Relaxed structures: amorphous Si67Al33 oxynitride with 38% N

A learned potential made each cell by melting and quenching, and DFT then relaxed it at 0 K.

A cell of the glass, with its volume free (Al13N23O37Si26), relaxed in r2SCAN+rVV10:
99
Lattice="10.6426 0 0 0 10.6426 0 0 0 10.6426" pbc="T T T"
O 3.542 0.797 0.07
O 9.805 1.195 0.104
Al 3.543 3.833 0.144
O 1.771 4.67 0.411
Si 2.536 8.114 0.459
N 6.139 6.833 0.631
O 7.494 0.597 0.854
O 5.768 2.645 0.907
Si 0.285 4.097 0.929
N 9.394 4.921 1.253
Si 9.051 0.728 1.422
N 2.252 9.441 1.386
Si 3.14 0.246 1.552
Si 8.909 8.614 1.593
O 3 6.984 1.652
N 3.466 3.002 1.782
N 9.856 9.949 1.928
Si 4.901 2.175 2.217
O 0.714 3.254 2.202
Si 6.525 7.27 2.2
N 7.33 8.76 2.24
N 4.729 0.437 2.306
O 9.646 7.409 2.489
N 1.942 0.934 2.599
Si 9.109 5.848 2.608
Al 0.977 10.031 2.584
O 8.822 1.607 2.794
Si 2.107 2.602 2.792
Al 5.891 9.802 2.831
O 5.141 7.773 2.906
O 7.462 6.11 3.007
Si 3.643 6.955 3.144
O 5.659 2.788 3.496
O 3.931 5.487 3.703
O 9.928 5.117 3.769
O 0.782 9.121 4.22
O 2.421 3.159 4.266
Si 8.766 1.305 4.404
N 3.239 8.08 4.36
O 5.887 9.7 4.619
O 8.72 10.22 4.603
Al 9.743 8.758 4.652
Al 3.594 4.242 4.925
Si 6.329 2.89 4.984
O 7.211 4.241 5.031
O 1.098 6.712 5.043
O 10.005 1.983 5.095
Si 10.405 5.793 5.175
Al 7.366 5.966 5.156
N 9.106 7.041 5.218
Al 4.818 8.379 5.153
N 7.269 1.476 5.26
Si 1.841 8.154 5.25
O 5.949 7.04 5.358
Al 7.211 10.284 5.635
O 4.933 3.146 5.86
N 0.069 4.613 6.303
O 9.986 8.906 6.482
Al 10.414 2.735 6.587
N 3.189 4.851 6.614
O 7.561 8.868 6.806
O 0.79 0.39 6.945
Si 8.865 7.582 6.897
N 1.983 8.64 6.892
O 4.784 8.611 6.933
N 7.661 6.27 7.002
O 1.534 2.844 7.138
Si 1.612 4.527 7.077
Al 6.249 7.632 7.101
Si 0.598 9.519 7.368
Al 4.421 3.83 7.523
Al 1.965 1.283 7.864
O 9.637 2.115 8.049
O 5.998 4.275 8.05
Al 3.482 9.144 8.022
N 3.538 0.361 8.055
O 9.734 7.184 8.25
Si 6.981 5.468 8.291
O 1.388 5.254 8.517
N 6.155 7.016 8.868
O 0.185 9.36 8.959
O 3.907 2.878 9.138
Si 4.234 1.187 9.325
O 5.883 1.108 9.435
O 1.288 1.577 9.431
Si 10.407 2.045 9.48
N 7.993 5.452 9.631
Si 10.357 7.91 9.579
Si 2.04 5.811 9.847
N 3.747 8.265 9.826
N 3.774 5.551 9.986
Si 4.814 6.92 10.026
N 10.296 3.622 10.086
O 7.793 2.924 10.197
Si 7.465 6.982 10.168
N 1.179 7.255 10.308
Si 8.755 4.211 10.427
Si 6.764 1.774 10.625
N 8.851 7.984 10.59

A cell of the glass, with its volume free (Al13N23O37Si26), relaxed in r2SCAN+rVV10:
99
Lattice="10.5364 0 0 0 10.5364 0 0 0 10.5364" pbc="T T T"
Si 2.524 8.841 0.003
O 1.892 10.314 0.094
O 5.309 0.74 0.16
Si 5.577 2.301 0.196
Al 2.618 3.628 0.236
O 6.765 9.044 0.231
N 4.817 6.398 0.417
Si 0.906 0.995 0.617
O 9.339 9.324 0.562
N 9.922 6.214 0.679
O 1.822 2.276 0.91
Al 6.111 7.582 1.122
N 8.012 4.374 1.287
Si 0.467 7.313 1.319
Al 6.243 10.375 1.345
N 3.396 8.418 1.404
O 7.753 0.646 1.622
Al 3.371 6.472 1.648
O 3.259 4.504 1.722
O 5.965 2.644 1.76
Si 8.728 5.834 1.844
Si 9.077 10.28 1.898
N 7.565 7.041 2.014
N 10.507 0.679 2.075
O 1.557 6.272 2.144
Si 6.873 3.856 2.383
O 0.366 8.404 2.483
O 4.05 0.386 2.596
N 5.799 8.894 2.6
Si 4.082 9.251 2.731
O 5.639 4.861 2.834
Si 4.118 4.399 3.144
O 8.532 9.357 3.161
O 9.469 5.645 3.308
Si 7.372 8.193 3.255
Si 1.538 5.644 3.723
N 3.376 5.87 3.748
Al 0.403 1.047 3.848
O 7.697 3.763 3.785
Si 3.658 1.302 3.927
Al 1.242 8.706 3.938
N 3.113 8.734 4.039
O 2.082 1.166 4.135
N 3.939 3.024 4.122
O 0.861 4.242 4.05
Al 9.574 4.12 4.272
O 9.69 2.102 4.694
O 7.358 7.477 4.677
Si 3.231 7.257 4.837
O 0.294 9.954 4.807
N 1.407 6.962 4.889
O 4.682 0.604 5.004
Al 7.037 3.979 5.476
O 7.097 2.239 5.651
Si 8.523 1.559 5.81
Si 3.982 3.481 5.83
Al 8.378 6.674 5.833
O 8.503 10.474 5.779
N 5.363 4.545 5.967
N 8.825 4.634 5.963
Si 9.84 9.599 6.13
N 9.722 7.903 6.247
N 3.957 7.286 6.378
Si 0.716 7.254 6.495
Si 4.604 0.733 6.63
N 2.938 4.645 6.558
O 3.838 2.174 6.78
Si 4.363 5.644 6.864
O 1.659 8.475 6.981
O 0.596 3.529 7.112
O 7.277 6.452 7.124
O 3.654 10.059 7.093
Si 9.53 3.792 7.388
Si 3.225 8.566 7.417
O 5.905 0.752 7.524
N 8.909 2.092 7.473
O 10.443 10.364 7.46
O 0.83 6.049 7.574
Si 1.702 4.573 7.734
Al 7.129 1.507 8.442
Si 9.673 0.815 8.516
N 4.488 5.669 8.507
Si 7.21 6.941 8.604
O 5.882 7.854 8.807
N 9.355 4.469 8.904
N 8.212 0.153 9.064
O 8.438 7.884 9.098
N 3.353 8.299 9.11
Si 4.539 7.11 9.379
N 1.768 4.59 9.463
N 6.665 2.965 9.57
O 6.997 5.648 9.618
Al 5.385 4.723 9.725
Al 0.119 5.402 9.729
O 0.034 1.31 9.768
Si 8.184 9.262 9.94
Al 8 4.187 10.016
O 4.323 3.313 10.294
O 1.288 7.743 10.528

A cell of the glass, with its volume free (Al13N23O39Si27), relaxed in r2SCAN+rVV10:
102
Lattice="10.5986 0 0 0 10.5986 0 0 0 10.5986" pbc="T T T"
Si 4.353 3.185 0.246
O 2.778 3.417 0.436
N 6.202 10.073 0.571
O 4.65 1.699 0.962
N 10.594 1.656 1.001
O 1.678 5.803 1.113
N 9.504 6.606 1.147
Si 8.835 1.654 1.178
Al 5.397 6.176 1.3
N 4.982 4.303 1.452
O 7.125 5.659 1.58
O 7.505 8.216 1.579
O 3.225 8.627 1.637
Al 1.621 9.22 1.702
O 8.512 0.152 1.755
Si 0.373 6.308 1.885
Si 7.199 9.824 1.935
O 2.38 0.969 2.035
Al 6.781 3.998 2.117
Si 8.168 6.812 2.17
N 8.131 2.738 2.316
Si 4.008 1.014 2.361
Si 1.068 1.958 2.367
O 0.859 7.735 2.524
O 5.133 7.24 2.646
Al 3.533 3.796 2.708
N 1.732 3.439 2.882
Si 4.213 8.579 2.888
O 10.497 5.367 3.152
N 4.621 10.255 3.17
O 4.23 2.284 3.422
O 1.451 9.702 3.522
O 0.143 1.295 3.581
O 7.044 9.614 3.62
Si 1.167 4.677 3.877
N 7.994 6.819 3.855
N 6.755 4.148 4.008
O 9.512 9.328 4.049
Si 7.848 2.67 4.071
O 2.14 6.012 4.102
Al 1.693 7.899 4.16
Si 0.115 10.378 4.202
O 4.147 4.457 4.257
O 3.509 7.996 4.292
Al 5.882 0.083 4.501
N 6.458 1.792 4.572
Si 7.088 5.682 4.75
Al 8.139 8.475 4.699
Si 5.347 3.176 4.783
Al 3.827 6.215 4.79
N 9.036 2.833 5.335
O 0.942 4.124 5.335
O 5.594 6.206 5.258
O 1.259 8.148 5.816
O 0.239 10.532 5.792
Si 0.052 3.046 6.106
O 5.85 10.112 6.134
N 7.757 5.254 6.269
N 5.198 3.458 6.536
N 7.661 8.159 6.54
O 3.501 6.042 6.624
O 1.118 1.999 6.691
Si 8.419 3.739 6.728
Si 0.825 9.368 6.755
Al 5.195 5.307 6.876
Si 6.722 9.405 7.265
N 9.964 3.882 7.397
Si 7.623 6.584 7.43
O 3.501 1.784 7.641
O 0.948 6.176 7.583
O 10.207 8.888 7.725
Si 2.001 1.272 7.828
O 7.649 2.771 7.801
N 1.932 10.159 7.788
Si 4.903 2.487 7.963
Si 2.513 6.377 7.956
N 6.039 6.357 8.042
O 7.967 10.59 7.966
Si 10.347 5.263 8.249
N 8.93 6.174 8.478
N 3.059 7.823 8.734
N 5.891 9.095 8.737
Si 9.231 9.668 8.735
N 5.842 1.223 8.762
Si 7.504 1.521 8.8
Al 4.911 7.496 8.895
O 2.903 5.228 9.026
O 9.919 0.425 9.287
O 1.533 1.691 9.337
O 4.866 3.444 9.332
Si 2.495 9.374 9.253
Si 5.345 10.474 9.727
O 0.227 4.912 9.754
N 8.541 8.612 9.782
O 3.749 10.289 9.792
Al 9.286 7.009 10.012
Si 0.602 0.714 10.259
O 8.066 1.857 10.303
Al 1.861 4.745 10.339
Al 6.833 8.516 10.37
O 5.553 7.225 10.541
N 1.292 9.738 10.544

A cell of the glass, with its volume free (Al13N23O37Si26), relaxed in r2SCAN+rVV10:
99
Lattice="10.7063 0 0 0 10.7063 0 0 0 10.7063" pbc="T T T"
O 9.824 6.531 0.255
O 9.222 8.991 0.269
O 3.747 2.196 0.449
N 1.192 8.095 0.435
N 8.132 4.385 0.474
N 2.544 4.538 0.599
N 4.589 6.882 0.603
Al 5.413 2.384 0.974
Si 3.966 5.352 1.032
N 2.77 10.244 0.954
Al 10.121 1.195 1.131
O 1.016 2.214 1.058
Al 2.523 1.248 1.336
N 5.376 4.315 1.281
O 5.954 0.971 1.814
N 8.566 1.732 1.932
Si 8.608 3.497 1.879
Al 1.154 4.37 1.909
Si 9.42 9.254 1.89
O 10.462 10.468 1.999
O 10.158 3.955 2.061
Si 4.755 7.404 2.219
Si 0.979 7.608 2.152
Si 7.405 0.561 2.386
O 1.239 6.049 2.542
O 10.111 7.939 2.526
N 7.853 9.576 2.507
O 3.744 6.08 2.635
O 4.297 8.887 2.63
Si 2.907 9.827 2.577
Al 6.162 5.024 2.933
N 6.25 6.952 2.882
N 2.779 0.801 3.142
O 1.867 8.647 3.06
N 7.521 3.796 3.178
O 2.268 3.613 3.278
Si 7.095 8.288 3.51
Al 3.056 5.104 3.937
O 7.222 0.943 4.072
Si 2.432 2.107 4.163
O 4.851 4.589 4.23
Si 7.681 2.605 4.37
O 6.088 9.269 4.364
O 8.134 7.681 4.603
O 1.012 2.054 4.919
O 3.694 2.517 5.125
Si 6.68 10.476 5.225
O 2.387 5.742 5.364
N 8.977 2.561 5.477
Si 4.946 3.486 5.477
N 6.517 2.932 5.591
O 5.531 0.489 6.038
O 7.984 9.917 6.007
Si 10.602 2.284 6.092
Si 8.472 8.313 6.057
O 10.103 8.283 6.135
Si 7.848 3.243 6.62
O 7.891 4.87 6.726
O 0.123 3.728 6.818
Si 2.252 6.48 6.754
O 4.64 4.2 6.872
N 1.965 8.189 7.03
O 4.603 9.092 7.108
O 3.054 0.553 7.162
Si 4.551 0.031 7.277
N 0.028 1.072 7.261
N 7.754 7.615 7.427
Si 0.306 7.987 7.434
O 0.709 6.217 7.457
N 3.679 6.474 7.732
Si 7.621 6.002 7.892
Si 3.455 8.246 7.891
O 7.942 2.343 7.997
Al 10.589 4.786 8.1
Al 1.661 0.845 8.165
Si 4.716 5.172 8.153
Al 9.403 1.02 8.462
O 5.29 0.609 8.58
N 6.27 5.478 8.829
O 8.983 5.513 8.775
N 10.083 8.302 8.78
O 8.024 10.655 8.824
Al 6.794 1.288 8.988
Al 8.14 8.847 8.987
N 1.954 2.445 9.216
O 1.432 10.235 9.315
O 4.197 4.174 9.359
N 3.564 8.712 9.481
N 0.057 4.252 9.85
O 6.73 8.472 9.909
N 9.974 1.537 10.072
Si 0.5 2.643 10.062
Si 3.023 3.355 10.135
Al 5.128 8.071 10.107
O 6.367 2.525 10.193
Al 6.496 4.354 10.367
Si 9.407 5.102 10.39
Si 10.386 7.953 10.387
Si 2.239 9.323 10.381

A cell of the glass, with its volume free (Al13N23O37Si26), relaxed in r2SCAN+rVV10:
99
Lattice="10.4381 0 0 0 10.4381 0 0 0 10.4381" pbc="T T T"
O 3.42 4.825 0.002
N 8.62 7.405 0.394
O 3.235 2.192 0.468
N 3.951 7.461 0.455
O 3.845 10.1 0.691
N 9.016 0.594 0.949
Al 9.462 3.912 0.911
O 6.717 5.571 0.85
Al 2.511 0.674 1.004
Si 3.346 6.049 1.007
Si 7.539 1.517 1.245
O 0.948 3.732 1.249
O 5.327 3.42 1.352
O 0.502 8.506 1.359
O 8.123 3.009 1.488
O 6.317 8.559 1.69
N 1.83 6.2 1.844
Si 7.849 7.871 1.833
Si 5.855 4.749 1.984
Al 4.756 7.816 2.128
O 1.318 0.173 2.22
O 4.577 5.878 2.216
Al 9.892 10.067 2.241
Si 0.917 4.889 2.417
O 9.685 5.013 2.37
Si 1.63 7.822 2.431
O 6.709 0.975 2.512
O 8.398 9.171 2.7
N 3.169 8.441 2.84
O 7.735 6.802 2.977
Al 6.667 9.823 3.11
N 6.545 4.467 3.497
Al 8.211 5.274 3.544
O 2.236 1.876 3.645
Si 1.249 0.571 3.813
O 0.781 7.863 3.832
N 10.002 0.473 3.931
O 1.385 4.369 3.861
O 3.954 3.775 4.07
N 5.409 8.777 4.147
Si 2.465 3.293 4.437
Si 3.661 8.826 4.418
Si 5.402 4.207 4.729
N 2.111 9.97 4.919
N 7.096 0.05 5.185
Si 8.853 0.701 5.172
N 8.925 5.35 5.186
Si 1.446 8.244 5.323
O 8.626 2.273 5.38
O 8.008 7.973 5.505
Si 6.529 8.693 5.52
N 3.064 7.728 5.598
O 5.178 5.464 5.696
N 5.826 2.908 5.815
O 4.417 0.601 5.862
Si 5.912 1.186 5.873
N 2.134 2.806 6.017
Si 9.09 6.84 5.977
Al 8.811 3.817 6.114
Al 2.707 0.964 6.16
N 0.22 7.692 6.344
O 9.494 10.337 6.445
Al 4.336 6.737 6.539
N 5.695 8.051 6.817
O 1.244 5.371 6.897
Si 1.352 3.762 7.201
O 10.127 3.46 7.337
O 1.844 0.479 7.535
Si 6.047 3.156 7.503
O 6.304 1.391 7.594
O 7.611 3.72 7.595
O 9.166 6.314 7.575
Si 0.394 6.551 7.652
O 3.779 5.931 7.993
Si 9.107 10.067 7.971
Si 6.34 8.261 8.357
N 7.533 9.526 8.39
N 8.784 1.258 8.684
Al 8.971 3.312 8.7
N 4.967 3.492 8.729
N 2.138 3.661 8.664
Si 3.602 4.569 8.808
Si 7.114 0.686 8.928
Si 1.447 10.169 8.858
O 6.793 6.801 8.961
N 10.303 9.469 8.999
O 0.706 6.811 9.204
O 2.528 9.021 9.172
O 5.213 9.066 9.202
O 8.696 4.794 9.863
O 10.076 2.813 10.014
N 1.194 0.942 10.089
Si 9.899 1.074 10.068
Si 7.707 6.136 10.134
Si 3.875 8.878 10.077
Al 1.698 2.875 10.221
Al 10.26 7.97 10.191
N 6.477 1.411 10.28
Al 4.946 2.521 10.403
